Relaxed crystal structures

MgInF3 (Pm-3m), relaxed in HSE06:
{"group": "Pm-3m", "cell": {"a": 4.1}, "sites": [["In", "1a", 0, 0, 0], ["Mg", "1b", 0.5, 0.5, 0.5], ["F", "3c", 0, 0.5, 0.5]]}

MgF2 (I4/m), relaxed in HSE06:
{"group": "I4/m", "cell": {"a": 10.319, "c": 3.061}, "sites": [["Mg", "8h", 0.3497, 0.1667, 0], ["F", "8h", 0.159, 0.2102, 0], ["F", "8h", 0.5407, 0.1594, 0]]}

Mg2HF3 (C2/m), relaxed in HSE06:
{"group": "I2/m", "cell": {"a": 10.28, "b": 3.042, "c": 10.313, "beta": 89.43}, "sites": [["Mg", "4i", 0.3476, 0, 0.168], ["Mg", "4i", 0.8335, 0, 0.3495], ["H", "4i", 0.1601, 0, 0.2122], ["F", "4i", 0.7906, 0, 0.1586], ["F", "4i", 0.5399, 0, 0.1605], ["F", "4i", 0.8392, 0, 0.5408]]}

MgF2 (I4/mmm), relaxed in HSE06:
{"group": "I4/mmm", "cell": {"a": 10.843, "c": 3.866}, "sites": [["Mg", "8h", 0.1694, 0.1694, 0], ["F", "8h", 0.3004, 0.3004, 0], ["F", "8i", 0.2015, 0, 0]]}

MgF2 (C2/m), relaxed in HSE06:
{"group": "C2/m", "cell": {"a": 12.535, "b": 3.871, "c": 6.598, "beta": 106.58}, "sites": [["Mg", "4i", 0.1993, 0, 0.2938], ["Mg", "4i", 0.1003, 0, 0.705], ["F", "4i", 0.1381, 0, 0.0019], ["F", "4i", 0.2627, 0, 0.6439], ["F", "4i", 0.0624, 0, 0.3786], ["F", "4i", 0.3622, 0, 0.3031]]}

MgF2 (I41/amd), relaxed in HSE06:
{"group": "I4_1/amd", "origin": 1, "cell": {"a": 3.884, "c": 9.66}, "sites": [["Mg", "4a", 0, 0, 0], ["F", "8e", 0, 0, 0.2093]]}

Mg2HgF6 (P-31m), relaxed in HSE06:
{"group": "P-31m", "cell": {"a": 5.239, "c": 4.868}, "sites": [["Hg", "1a", 0, 0, 0], ["Mg", "2d", "1/3", "2/3", 0.5], ["F", "6k", 0.3596, 0, 0.2827]]}

AgMgF3 (R-3), relaxed in HSE06:
{"group": "R-3", "cell": {"a": 5.36, "c": 16.555}, "sites": [["Ag", "6c", 0, 0, 0.3588], ["Mg", "6c", 0, 0, 0.1612], ["F", "18f", 0.3241, 0.0481, 0.2335]]}

Mg2SnF6 (C2), relaxed in HSE06:
{"group": "C2", "cell": {"a": 9.988, "b": 3.964, "c": 7.361, "beta": 116.3}, "sites": [["Sn", "2a", 0, 0.08, 0], ["Mg", "4c", 0.8293, 0.0069, 0.4147], ["F", "4c", 0.9848, 0.0244, 0.3202], ["F", "4c", 0.6638, 0.978, 0.1388], ["F", "4c", 0.2994, 0.0055, 0.4345]]}

Mg2HgF6 (C2/m), relaxed in HSE06:
{"group": "C2/m", "cell": {"a": 9.998, "b": 3.838, "c": 7.082, "beta": 117.12}, "sites": [["Hg", "2a", 0, 0, 0], ["Mg", "4i", 0.8264, 0, 0.404], ["F", "4i", 0.9851, 0, 0.3135], ["F", "4i", 0.654, 0, 0.1214], ["F", "4i", 0.2971, 0, 0.4277]]}

Mg2HgF6 (R3), relaxed in HSE06:
{"group": "R3", "cell": {"a": 5.46, "c": 13.644}, "sites": [["Hg", "3a", 0, 0, 0.29], ["Mg", "3a", 0, 0, 0.0208], ["Mg", "3a", 0, 0, 0.517], ["F", "9b", 0.5943, 0.0008, 0.2664], ["F", "9b", 0.4377, 0.0084, 0.7631]]}

Mg2HgF6 (R3), relaxed in HSE06:
{"group": "R3", "cell": {"a": 5.272, "c": 15.812}, "sites": [["Hg", "3a", 0, 0, 0.36], ["Mg", "3a", 0, 0, 0.1692], ["Mg", "3a", 0, 0, 0.851], ["F", "9b", 0.3185, 0.0538, 0.2479], ["F", "9b", 0.6748, 0.9767, 0.775]]}
